Relaxed structures from a DFT study of Mg on In's site in InAl7N8 (Cm)

They can include metastable forms and reference structures, such as a clean host or a free molecule. Learned potentials proposed many of the starting structures, and made any amorphous part.

A periodic cell (Al28In3MgN32, charge -1), relaxed in r2SCAN:
64
Lattice="-5.0701 6.3149 5.4776 5.0701 6.3149 -5.4776 -5.1002 6.3149 -5.4806" pbc="T T T"
Al -0.035 11.045 -8.235
N -0.728 9.479 -7.442
Al -2.62 9.475 -7.307
Al -2.513 12.63 -7.308
N -0.595 12.63 -7.289
Al -2.622 15.785 -7.31
Mg -5.099 6.315 -5.478
N -3.052 6.314 -5.474
N 1.906 6.313 -5.452
N -3.166 9.479 -5.454
In -0.004 9.469 -5.48
N 2.112 9.468 -5.468
In -5.09 12.629 -5.488
N -2.976 12.631 -5.473
N -3.166 15.78 -5.457
Al -0.039 6.314 -5.446
Al -5.124 9.439 -5.439
Al -0.034 12.63 -5.438
Al -5.124 15.82 -5.44
N -0.688 7.781 -4.473
Al -2.585 7.866 -4.544
Al 2.583 7.876 -4.537
N -5.723 7.954 -4.498
N -5.749 10.936 -4.469
Al -2.546 11.05 -4.523
N -0.665 11.163 -4.455
Al -2.544 14.211 -4.523
N -5.747 14.323 -4.469
N -5.722 17.305 -4.498
Al -5.107 7.901 -2.758
N -3.184 4.717 -2.711
Al -0.017 4.75 -2.735
N 1.906 4.756 -2.722
N -3.186 7.911 -2.711
Al -0.02 7.878 -2.735
N 1.903 7.873 -2.723
Al -5.106 11.037 -2.72
N -3.184 11.038 -2.712
Al -0.025 11.092 -2.69
Al -5.105 14.222 -2.72
N -3.182 14.224 -2.712
N -0.715 6.313 -1.965
N -5.8 9.466 -1.964
N -0.693 12.631 -1.895
Al -2.5 3.16 -1.826
N -0.58 3.164 -1.82
Al -2.608 6.315 -1.831
Al -2.501 9.47 -1.829
N -0.581 9.465 -1.82
Al -7.629 12.63 -1.796
N -5.687 12.63 -1.818
Al -2.564 12.63 -1.81
N -3.147 6.315 0.029
In -5.074 9.475 -0.003
N -2.957 9.476 0.007
Al -7.655 11.077 0.933
Al -2.486 11.066 0.941
Al -2.531 4.731 0.961
N -5.734 7.782 1.023
Al -2.529 7.9 0.961
N -5.757 11.162 1.005
N -3.173 4.749 2.763
Al -5.092 7.853 2.787
N -3.17 7.883 2.762

A periodic cell (Al28In3MgN32, charge +1), relaxed in r2SCAN:
64
Lattice="-5.0701 6.3149 5.4776 5.0701 6.3149 -5.4776 -5.1002 6.3149 -5.4806" pbc="T T T"
N -0.849 11.793 -9.713
N -0.849 13.469 -9.713
Al -0.031 11.169 -8.118
N -0.718 9.527 -7.501
Al -2.607 9.486 -7.348
Al -2.516 12.632 -7.258
Al -2.606 15.776 -7.349
N -0.598 12.631 -7.097
N -3.162 9.465 -5.47
In 0.025 9.465 -5.512
N -3.162 15.798 -5.471
N 2.177 9.4 -5.44
N -3.004 12.632 -5.432
N -0.692 7.798 -4.492
Al 2.459 7.755 -4.509
Al -2.57 7.866 -4.535
N -5.736 10.879 -4.486
Al -2.527 11.057 -4.509
N -0.651 11.13 -4.459
Al -2.527 14.206 -4.508
N -5.736 14.383 -4.486
Al -0.033 4.774 -2.756
Al -0.033 7.859 -2.756
N -3.197 4.727 -2.706
N 1.865 4.773 -2.688
N -3.197 7.907 -2.707
N 1.865 7.861 -2.689
Al -5.078 11.013 -2.738
N -3.177 11.028 -2.718
Al -0.016 11.081 -2.724
Al -5.079 14.249 -2.737
N -3.177 14.235 -2.718
Al -5.101 7.778 -2.641
N -0.731 6.316 -1.958
N -5.787 9.42 -2.024
N -0.711 12.632 -1.967
Al -7.584 12.631 -1.853
N -5.682 12.631 -1.894
Al -2.507 3.148 -1.826
N -0.588 3.161 -1.846
Al -2.607 6.317 -1.81
Al -2.506 9.485 -1.826
N -0.587 9.472 -1.846
Al -2.591 12.631 -1.822
Al 0.08 3.307 -0.127
Al 0.08 9.325 -0.126
In -0.003 6.315 0
In -5.044 9.483 -0.035
N -2.893 9.547 0.037
N -8.036 12.632 -0.029
Al -5.192 12.631 -0.018
N -3.294 12.631 -0.035
Al -5.072 6.317 0.129
N -3.11 6.316 0.061
Al -7.641 11.082 0.943
Al -2.524 4.701 0.962
N -5.721 7.818 1.018
Al -2.524 7.932 0.962
N -5.763 11.15 0.985
Al -2.611 11.193 0.969
N -3.165 4.742 2.755
Al -5.085 7.867 2.753
N -3.165 7.891 2.755
Mg -4.887 6.316 5.239

A periodic cell (Al56In7MgN64, charge -1), relaxed in r2SCAN:
128
Lattice="-10.1702 -6.3149 -0.003 10.1702 -6.3149 0.003 0.0301 -6.3149 10.9582" pbc="T T T"
In -5.077 -9.471 0.004
N -2.963 -9.478 0.007
Al -0.028 -9.515 0.042
N 1.931 -9.466 0.025
N -8.128 -6.315 0.002
Al -5.127 -6.315 0.034
N -3.16 -6.315 0.028
In 0.004 -6.316 0.001
N 2.114 -6.315 0.005
Al 5.069 -6.315 0.038
N 7.003 -6.315 0.028
Mg 10.166 -6.316 0.007
In -5.077 -3.16 0.004
N -2.963 -3.152 0.006
N 1.931 -3.164 0.024
Al -0.027 -3.116 0.042
Al -2.487 -11.069 0.942
Al 2.506 -11.08 0.937
Al -7.664 -7.865 0.934
Al 7.684 -7.876 0.945
N -0.628 -10.995 0.983
N -0.656 -8.015 1.011
Al -2.534 -7.901 0.952
Al 2.546 -7.896 0.952
N -5.761 -7.781 1.012
N 4.424 -7.779 1.018
N 4.423 -4.851 1.018
N -5.761 -4.849 1.012
Al -2.534 -4.729 0.952
Al 2.546 -4.734 0.952
N -0.655 -4.616 1.011
N -0.627 -1.636 0.983
Al -0.012 -11.049 2.718
Al -5.1 -7.875 2.748
Al -5.1 -4.755 2.748
Al -0.012 -1.582 2.719
N -3.17 -11.071 2.757
N 1.91 -11.033 2.769
N -8.26 -7.912 2.766
N -3.178 -7.877 2.762
Al -0.007 -7.918 2.753
N 1.909 -7.912 2.764
Al 5.086 -7.875 2.755
N 7 -7.874 2.76
N -3.179 -4.754 2.762
Al 5.086 -4.755 2.755
Al -0.007 -4.713 2.753
N 1.909 -4.719 2.764
N -0.703 -9.479 3.52
N -5.793 -6.315 3.524
N 4.38 -6.315 3.524
N -0.704 -3.152 3.52
Al -2.483 -12.63 3.649
Al -7.579 -9.467 3.648
Al -2.591 -9.478 3.646
Al 7.579 -9.468 3.649
N -0.568 -12.63 3.671
Al 2.482 -12.63 3.65
N -5.654 -9.473 3.662
Al 2.591 -9.478 3.651
N 4.516 -9.472 3.665
Al -2.491 -6.315 3.652
N -0.57 -6.315 3.664
Al 2.49 -6.315 3.65
In -5.063 -12.63 5.475
N -2.952 -12.63 5.484
Al -0.007 -12.63 5.511
N 1.947 -12.63 5.509
In -10.148 -9.473 5.474
N -8.035 -9.471 5.483
Al -5.091 -9.474 5.514
N -3.137 -9.47 5.504
In 0.022 -9.472 5.476
N 2.135 -9.474 5.486
Al 5.079 -9.471 5.516
N 7.033 -9.474 5.507
In -5.06 -6.315 5.477
N -2.947 -6.315 5.485
Al -0.005 -6.315 5.523
N 1.949 -6.315 5.504
Al -2.521 -14.207 6.434
Al 2.566 -14.209 6.437
Al -2.521 -11.052 6.434
Al 7.658 -11.054 6.445
Al -7.609 -11.048 6.438
Al 2.566 -11.05 6.437
Al -2.512 -7.89 6.442
Al 2.561 -7.896 6.441
N -0.642 -14.095 6.494
N -0.643 -11.164 6.494
N -5.727 -10.938 6.492
N 4.447 -10.938 6.497
N -5.724 -8.007 6.494
N 4.443 -8.007 6.495
N -0.635 -7.781 6.503
N -0.635 -4.849 6.503
N -3.165 -14.227 8.242
Al 0.006 -14.195 8.238
N 1.923 -14.189 8.243
Al 5.102 -14.223 8.242
N -8.242 -11.062 8.237
Al 0.006 -11.065 8.238
N 1.923 -11.071 8.243
Al -5.085 -11.036 8.239
N -3.165 -11.033 8.242
Al 5.102 -11.036 8.242
N 7.016 -11.038 8.249
N -3.154 -7.907 8.246
N 1.928 -7.883 8.24
Al 5.084 -7.908 8.241
Al 0.006 -7.849 8.271
Al 0.006 -4.781 8.271
N -0.696 -12.63 9.003
N -5.775 -9.469 9.003
N 4.396 -9.475 9.006
Al -2.47 -15.79 9.134
N -0.555 -15.783 9.14
Al 2.501 -15.788 9.136
N -5.656 -12.63 9.143
Al -2.586 -12.63 9.133
Al 2.609 -12.63 9.134
N 4.527 -12.629 9.144
Al -2.47 -9.469 9.134
N -0.555 -9.477 9.14
Al 2.502 -9.472 9.136
N -0.66 -6.315 9.07
Al -7.603 -12.63 9.163
Al 7.644 -12.63 9.157

A periodic cell (Al28In3MgN32, charge -1), relaxed in HSE06:
64
Lattice="-5.0701 6.3149 5.4776 5.0701 6.3149 -5.4776 -5.1002 6.3149 -5.4806" pbc="T T T"
Mg -0.031 12.629 -10.954
Al -0.042 11.047 -8.24
N -0.727 9.479 -7.437
Al -2.622 9.478 -7.314
Al -2.512 12.629 -7.309
N -0.593 12.63 -7.283
Al -2.619 15.782 -7.31
N -3.054 6.315 -5.479
N 1.894 6.317 -5.453
N -3.159 9.482 -5.458
In 0 9.472 -5.481
N 2.11 9.466 -5.475
In -5.084 12.63 -5.487
N -2.975 12.628 -5.472
N -3.159 15.777 -5.455
Al -0.054 6.316 -5.442
Al -5.121 9.432 -5.437
Al -0.031 12.629 -5.433
Al -5.12 15.827 -5.436
N -0.69 7.79 -4.471
Al -2.591 7.865 -4.544
Al 2.581 7.878 -4.537
N -5.727 7.951 -4.501
N -5.744 10.936 -4.477
Al -2.542 11.05 -4.517
N -0.659 11.157 -4.457
Al -2.544 14.207 -4.517
N -5.746 14.323 -4.477
N -5.728 17.308 -4.501
Al -5.11 7.897 -2.762
N -3.19 4.719 -2.709
Al -0.025 4.752 -2.732
N 1.898 4.76 -2.724
N -3.187 7.913 -2.709
Al -0.022 7.879 -2.733
N 1.901 7.871 -2.722
Al -5.106 11.033 -2.726
N -3.183 11.038 -2.707
Al -0.021 11.094 -2.69
Al -5.107 14.227 -2.726
N -3.185 14.22 -2.707
N -0.715 6.316 -1.958
N -5.794 9.465 -1.96
N -0.688 12.629 -1.892
Al -2.499 3.16 -1.832
N -0.579 3.162 -1.818
Al -2.611 6.315 -1.83
Al -2.498 9.47 -1.828
N -0.578 9.468 -1.817
Al -7.622 12.629 -1.797
N -5.678 12.63 -1.822
Al -2.559 12.629 -1.807
N -3.143 6.314 0.031
In -5.07 9.473 -0.002
N -2.961 9.479 0.006
Al -7.662 11.081 0.934
Al -2.491 11.07 0.94
Al -2.527 4.726 0.957
N -5.731 7.787 1.021
Al -2.529 7.903 0.958
N -5.761 11.156 1.006
N -3.166 4.747 2.761
Al -5.094 7.85 2.788
N -3.169 7.881 2.761

A periodic cell (Al28In3MgN32, net moment 1 μB), relaxed in HSE06:
64
Lattice="-5.0701 6.3149 5.4776 5.0701 6.3149 -5.4776 -5.1002 6.3149 -5.4806" pbc="T T T"
Al -0.036 11.051 -8.237
N -0.723 9.487 -7.434
Al -2.612 9.489 -7.303
Al -2.512 12.63 -7.306
N -0.592 12.63 -7.281
Al -2.612 15.77 -7.303
N -3.157 9.485 -5.452
In -0.004 9.473 -5.479
N 2.104 9.471 -5.468
In -5.083 12.63 -5.485
N -2.973 12.63 -5.467
N -3.157 15.774 -5.453
Mg -5.074 6.315 -5.429
Al -0.052 6.315 -5.437
N 1.906 6.314 -5.447
Al -5.115 9.447 -5.434
Al -0.023 12.63 -5.432
Al -5.115 15.812 -5.433
N -0.689 7.789 -4.473
Al -2.585 7.872 -4.543
Al 2.574 7.884 -4.533
N -5.727 7.95 -4.517
N -5.743 10.937 -4.47
Al -2.552 11.053 -4.515
Al -2.552 14.207 -4.515
N -5.743 14.322 -4.47
N -5.727 17.309 -4.517
N -0.663 11.172 -4.424
Al -5.106 7.893 -2.76
N -3.188 4.72 -2.716
Al -0.019 4.763 -2.733
N 1.903 4.759 -2.722
N -3.188 7.91 -2.715
Al -0.018 7.866 -2.733
N 1.904 7.871 -2.722
Al -5.112 11.027 -2.721
N -3.187 11.034 -2.705
Al 0.026 11.006 -2.699
Al -5.112 14.232 -2.721
N -3.187 14.225 -2.705
N -0.717 6.315 -1.953
N -5.793 9.457 -1.957
N -0.727 12.63 -1.984
Al -2.506 3.169 -1.825
N -0.58 3.176 -1.809
Al -2.612 6.315 -1.83
Al -2.505 9.46 -1.825
N -0.58 9.454 -1.809
Al -7.603 12.63 -1.803
N -5.67 12.63 -1.817
Al -2.671 12.629 -1.804
N -3.144 6.315 0.034
In -5.074 9.472 -0.001
N -2.966 9.473 0.009
N -8.126 12.63 -0.013
Al -7.655 11.072 0.934
Al -2.495 11.06 0.945
Al -2.522 4.73 0.955
Al -2.522 7.9 0.955
N -5.759 11.155 1.005
N -5.733 7.772 1.054
N -3.154 4.743 2.768
Al -5.044 7.938 2.779
N -3.155 7.886 2.769

A periodic cell (Al28In3MgN32, charge +1), relaxed in HSE06:
64
Lattice="-5.0701 6.3149 5.4776 5.0701 6.3149 -5.4776 -5.1002 6.3149 -5.4806" pbc="T T T"
N -0.853 11.798 -9.715
N -0.853 13.464 -9.715
Al -0.035 11.171 -8.127
N -0.712 9.528 -7.499
Al -2.601 9.487 -7.345
Al -2.503 12.631 -7.267
Al -2.603 15.776 -7.345
N -0.585 12.631 -7.089
N -3.165 9.465 -5.468
In 0.026 9.467 -5.516
In -5.1 12.632 -5.473
N -3.165 15.797 -5.468
N 2.17 9.398 -5.44
N -3 12.631 -5.44
N -0.694 7.805 -4.496
Al 2.461 7.754 -4.504
Al -2.574 7.861 -4.534
N -5.734 10.874 -4.494
Al -2.523 11.058 -4.508
N -0.647 11.124 -4.461
Al -2.523 14.204 -4.508
N -5.734 14.39 -4.495
Al -0.04 4.77 -2.759
Al -0.04 7.863 -2.76
N -3.198 4.726 -2.704
N 1.858 4.772 -2.683
N -3.198 7.905 -2.703
N 1.858 7.861 -2.683
Al -5.081 11.011 -2.742
N -3.179 11.03 -2.719
Al -0.014 11.085 -2.724
N -3.178 14.233 -2.72
Al -5.081 14.252 -2.743
Al -5.105 7.777 -2.649
N -5.783 9.42 -2.022
N -0.711 12.631 -1.962
N -0.721 6.317 -1.95
Al -7.582 12.631 -1.854
N -5.678 12.632 -1.899
Al -2.51 3.146 -1.824
N -0.587 3.158 -1.841
Al -2.601 6.316 -1.812
Al -2.511 9.487 -1.824
N -0.589 9.475 -1.841
Al -2.591 12.631 -1.819
Al 0.081 3.298 -0.126
Al 0.081 9.336 -0.126
In -5.045 9.481 -0.039
N -2.901 9.55 0.038
N -8.04 12.632 -0.033
Al -5.203 12.631 -0.02
N -3.302 12.631 -0.031
Al -5.063 6.316 0.137
N -3.101 6.317 0.058
Al -7.644 11.086 0.944
Al -2.526 4.699 0.961
N -5.717 7.823 1.016
Al -2.526 7.934 0.961
N -5.763 11.143 0.982
Al -2.609 11.194 0.974
N -3.162 4.739 2.756
Al -5.084 7.862 2.754
N -3.162 7.894 2.756
Mg -4.891 6.316 5.241

A periodic cell (Al28In3MgN32, charge +1), relaxed in DD-RSH-CAM:
64
Lattice="-5.0701 6.3149 5.4776 5.0701 6.3149 -5.4776 -5.1002 6.3149 -5.4806" pbc="T T T"
N -0.856 11.796 -9.71
N -0.856 13.467 -9.71
Al -0.036 11.175 -8.124
N -0.711 9.529 -7.502
Al -2.599 9.489 -7.348
Al -2.504 12.631 -7.265
Al -2.601 15.774 -7.348
N -0.586 12.631 -7.086
N -3.162 9.468 -5.47
In 0.022 9.468 -5.513
In -5.101 12.632 -5.475
N -3.162 15.794 -5.47
N 2.17 9.396 -5.439
N -2.999 12.631 -5.44
Al 2.459 7.749 -4.503
N -0.697 7.801 -4.496
Al -2.575 7.86 -4.535
N -5.734 10.874 -4.495
Al -2.521 11.061 -4.506
N -0.647 11.129 -4.457
Al -2.521 14.201 -4.507
N -5.733 14.39 -4.496
Al -0.041 4.773 -2.763
Al -0.041 7.86 -2.763
N -3.198 4.727 -2.704
N 1.856 4.773 -2.684
N -3.199 7.905 -2.703
N 1.857 7.86 -2.683
Al -5.081 11.009 -2.744
N -3.179 11.03 -2.719
Al -0.014 11.087 -2.722
N -3.178 14.233 -2.719
Al -5.081 14.253 -2.745
Al -5.107 7.773 -2.646
N -0.722 6.317 -1.954
N -5.782 9.418 -2.024
N -0.708 12.631 -1.957
Al -7.582 12.631 -1.853
N -5.68 12.632 -1.899
Al -2.509 3.146 -1.824
N -0.587 3.16 -1.844
Al -2.6 6.316 -1.813
Al -2.51 9.487 -1.824
N -0.589 9.472 -1.844
Al -2.589 12.631 -1.819
Al 0.087 3.313 -0.134
Al 0.087 9.32 -0.135
In -5.049 9.48 -0.036
N -2.901 9.552 0.039
N -8.045 12.632 -0.033
Al -5.203 12.631 -0.019
N -3.303 12.631 -0.032
Al -5.064 6.316 0.139
N -3.099 6.317 0.058
Al -7.644 11.087 0.942
Al -2.524 4.696 0.961
N -5.717 7.818 1.021
Al -2.524 7.937 0.961
N -5.766 11.147 0.981
Al -2.61 11.199 0.974
N -3.16 4.738 2.755
Al -5.084 7.86 2.755
N -3.16 7.895 2.755
Mg -4.896 6.316 5.25

A periodic cell (Al28In3MgN32, charge -1), relaxed in DD-RSH-CAM:
64
Lattice="-5.0701 6.3149 5.4776 5.0701 6.3149 -5.4776 -5.1002 6.3149 -5.4806" pbc="T T T"
Al -0.043 11.046 -8.241
N -0.727 9.48 -7.44
Al -2.621 9.478 -7.315
Al -2.512 12.629 -7.308
N -0.594 12.63 -7.283
Al -2.618 15.782 -7.311
Mg -5.101 6.314 -5.476
N -3.052 6.316 -5.478
N 1.896 6.317 -5.453
N -3.157 9.482 -5.458
In -0.003 9.473 -5.48
N 2.11 9.466 -5.475
In -5.087 12.63 -5.486
N -2.976 12.628 -5.472
N -3.157 15.778 -5.455
Al -0.053 6.316 -5.44
Al -5.121 9.431 -5.436
Al -0.032 12.629 -5.431
Al -5.121 15.828 -5.434
N -0.689 7.788 -4.47
Al -2.588 7.863 -4.544
Al 2.581 7.879 -4.537
N -5.728 7.951 -4.501
N -5.745 10.933 -4.476
Al -2.541 11.052 -4.517
N -0.66 11.159 -4.455
Al -2.543 14.205 -4.517
N -5.747 14.326 -4.476
N -5.729 17.309 -4.501
Al -5.111 7.897 -2.764
N -3.19 4.72 -2.709
Al -0.026 4.753 -2.733
N 1.898 4.759 -2.723
N -3.188 7.912 -2.71
Al -0.022 7.879 -2.733
N 1.901 7.872 -2.722
Al -5.106 11.032 -2.727
N -3.183 11.038 -2.707
Al -0.021 11.095 -2.69
Al -5.108 14.228 -2.727
N -3.185 14.219 -2.707
N -0.715 6.317 -1.959
N -5.794 9.465 -1.963
N -0.687 12.628 -1.892
Al -2.499 3.161 -1.832
N -0.58 3.162 -1.818
Al -2.61 6.315 -1.831
Al -2.498 9.469 -1.827
N -0.579 9.468 -1.817
Al -7.621 12.629 -1.797
N -5.677 12.63 -1.822
Al -2.557 12.629 -1.808
N -3.142 6.314 0.031
In -5.073 9.472 -0.001
N -2.961 9.479 0.006
Al -7.659 11.083 0.935
Al -2.49 11.068 0.94
Al -2.526 4.724 0.958
N -5.732 7.784 1.022
Al -2.528 7.905 0.959
N -5.76 11.159 1.007
N -3.167 4.747 2.761
Al -5.095 7.849 2.788
N -3.17 7.881 2.762

A periodic cell (Al28In3MgN32, net moment 1 μB), relaxed in DD-RSH-CAM:
64
Lattice="-5.0701 6.3149 5.4776 5.0701 6.3149 -5.4776 -5.1002 6.3149 -5.4806" pbc="T T T"
Al -0.037 11.05 -8.238
N -0.723 9.487 -7.437
Al -2.61 9.489 -7.303
Al -2.513 12.63 -7.304
N -0.594 12.63 -7.282
Al -2.609 15.77 -7.303
N -3.156 9.484 -5.452
In -0.007 9.474 -5.478
N 2.104 9.471 -5.468
In -5.087 12.63 -5.484
N -2.974 12.63 -5.467
N -3.156 15.775 -5.452
Mg -5.07 6.315 -5.418
Al -0.051 6.315 -5.435
N 1.911 6.314 -5.446
Al -5.116 9.447 -5.43
Al -0.025 12.63 -5.431
Al -5.116 15.812 -5.43
N -0.687 7.787 -4.472
Al -2.582 7.87 -4.543
Al 2.575 7.887 -4.532
N -5.727 7.95 -4.517
N -5.744 10.935 -4.468
Al -2.551 11.054 -4.518
Al -2.551 14.206 -4.517
N -5.745 14.324 -4.468
N -5.727 17.309 -4.517
N -0.664 11.176 -4.422
Al -5.107 7.895 -2.761
N -3.188 4.721 -2.717
Al -0.02 4.765 -2.734
N 1.903 4.758 -2.721
N -3.188 7.909 -2.717
Al -0.019 7.864 -2.734
N 1.903 7.872 -2.721
Al -5.112 11.026 -2.722
N -3.186 11.034 -2.707
Al 0.028 10.996 -2.706
Al -5.112 14.234 -2.722
N -3.186 14.225 -2.706
N -0.716 6.315 -1.955
N -5.793 9.457 -1.959
N -0.731 12.63 -1.993
Al -2.507 3.171 -1.824
N -0.582 3.176 -1.808
Al -2.61 6.315 -1.831
Al -2.507 9.459 -1.824
N -0.582 9.453 -1.808
Al -7.6 12.63 -1.801
N -5.668 12.63 -1.817
Al -2.683 12.629 -1.803
N -3.144 6.315 0.034
In -5.077 9.47 -0.001
N -2.966 9.473 0.01
N -8.125 12.63 -0.014
Al -7.652 11.074 0.934
Al -2.494 11.057 0.946
Al -2.521 4.729 0.955
Al -2.521 7.901 0.955
N -5.757 11.157 1.006
N -5.735 7.768 1.056
N -3.154 4.744 2.769
Al -5.042 7.948 2.772
N -3.154 7.886 2.77
